Relaxed structures: Im-3m Li(110) on P63/mmc CrSb(10-10)

8 cells of Li(110) on 3 of CrSb(10-10), with [001] along [1-21-3]; the film is strained by +3.7% and −3.0% in the plane and +0.0% along its normal. The learned potential PET-MAD placed the film on the substrate, for up to three pairs of terminations. DFT then relaxed up to 6 Å on each side of the interface, with the rest of the substrate held and the rest of the film rigid, and the same atoms of each slab alone.

The interface (Cr24Li40Sb24), relaxed in r2SCAN+rVV10:
88
Lattice="4.1609 5.5009 0 -8.3219 5.5009 0 0 0 38.4" pbc="T T F"
Sb 0 1.375 7.234
Sb -4.161 6.876 7.234
Sb 0 6.876 7.234
Cr -2.08 2.751 8.436
Cr 2.08 2.751 8.436
Cr -6.241 5.501 8.436
Cr -2.08 5.501 8.436
Cr 2.08 5.501 8.436
Cr -2.08 8.251 8.436
Sb -4.161 4.126 9.637
Sb 0 4.126 9.637
Sb -4.161 9.627 9.637
Sb -2.08 1.375 10.838
Sb -6.241 6.876 10.838
Sb -2.08 6.876 10.838
Cr 0 0 12.039
Cr -4.161 2.75 12.039
Cr 0 2.751 12.039
Cr -4.161 5.501 12.039
Cr 0 5.501 12.039
Cr -4.161 8.251 12.039
Sb -6.241 4.126 13.24
Sb -2.08 4.126 13.24
Sb 2.08 4.126 13.24
Sb 0 1.375 14.441
Sb -4.161 6.876 14.441
Sb 0 6.876 14.441
Cr -2.077 2.75 15.641
Cr -6.245 5.501 15.64
Cr -2.083 5.5 15.639
Cr 2.079 5.502 15.641
Cr -6.239 8.253 15.639
Cr -2.08 8.251 15.639
Sb -4.162 4.122 16.843
Sb 0.001 4.13 16.847
Sb -4.161 9.628 16.851
Sb -2.08 1.377 18.014
Sb -6.243 6.877 18.005
Sb -2.08 6.873 18.008
Cr -0.005 0.012 19.282
Cr 0.003 2.743 19.271
Cr -4.165 5.507 19.263
Cr -0.001 5.514 19.275
Cr -4.158 8.242 19.279
Cr 0 8.238 19.27
Sb -2.084 4.12 20.728
Sb -2.08 9.62 20.742
Sb 2.081 4.141 20.755
Li -6.232 6.879 20.797
Li -2.106 6.884 20.847
Li -2.069 1.369 20.892
Li -4.14 2.769 22.078
Li 0.052 2.777 22.087
Li -4.183 5.476 22.088
Li -0.089 5.489 22.086
Li -8.246 5.468 22.151
Li -4.213 8.301 22.164
Li -6.057 4.05 23.836
Li -2.06 4.066 23.838
Li 1.879 4.28 23.83
Li -6.139 6.918 24.162
Li -2.96 6.812 24.333
Li -0.916 1.4 24.41
Li 0.121 6.897 24.505
Li -3.035 2.771 26.611
Li 0.086 2.771 26.611
Li -7.196 5.522 26.611
Li -4.075 5.522 26.611
Li -0.954 5.522 26.611
Li 2.166 5.522 26.611
Li -5.115 8.272 26.611
Li -1.995 8.272 26.611
Li -0.949 1.398 29.028
Li -5.11 4.148 29.028
Li -1.989 4.148 29.028
Li 1.131 4.148 29.028
Li -6.15 6.899 29.028
Li -3.03 6.899 29.028
Li 0.091 6.899 29.028
Li -4.07 9.649 29.028
Li -3.043 2.787 31.389
Li 0.078 2.787 31.389
Li -7.204 5.538 31.389
Li -4.083 5.538 31.389
Li -0.962 5.538 31.389
Li 2.158 5.538 31.389
Li -5.123 8.288 31.389
Li -2.002 8.288 31.389

The strained slab of Im-3m Li(110) alone (Li40), relaxed in r2SCAN+rVV10:
40
Lattice="4.1609 5.5009 0 -8.3219 5.5009 0 0 0 23.04" pbc="T T F"
Li -3.325 3.01 6.75
Li -4.325 5.764 6.749
Li -1.213 5.766 6.739
Li 1.909 5.76 6.738
Li -0.2 3.004 6.753
Li -7.449 5.758 6.757
Li -5.4 8.501 6.758
Li -2.294 8.502 6.765
Li -1.046 1.456 9.12
Li -5.21 4.217 9.111
Li -2.086 4.211 9.105
Li 1.032 4.218 9.106
Li -6.242 6.967 9.12
Li -3.127 6.961 9.124
Li -0.013 6.968 9.114
Li -4.166 9.706 9.12
Li -3.047 2.762 11.523
Li 0.074 2.762 11.523
Li -7.208 5.513 11.523
Li -4.087 5.513 11.523
Li -0.966 5.513 11.523
Li 2.154 5.513 11.523
Li -5.127 8.263 11.523
Li -2.007 8.263 11.523
Li -0.961 1.389 13.94
Li -5.122 4.14 13.94
Li -2.001 4.14 13.94
Li 1.119 4.14 13.94
Li -6.162 6.89 13.94
Li -3.042 6.89 13.94
Li 0.079 6.89 13.94
Li -4.082 9.641 13.94
Li -3.055 2.779 16.302
Li 0.066 2.779 16.302
Li -7.216 5.529 16.302
Li -4.095 5.529 16.302
Li -0.974 5.529 16.302
Li 2.147 5.529 16.302
Li -5.135 8.28 16.302
Li -2.014 8.28 16.302
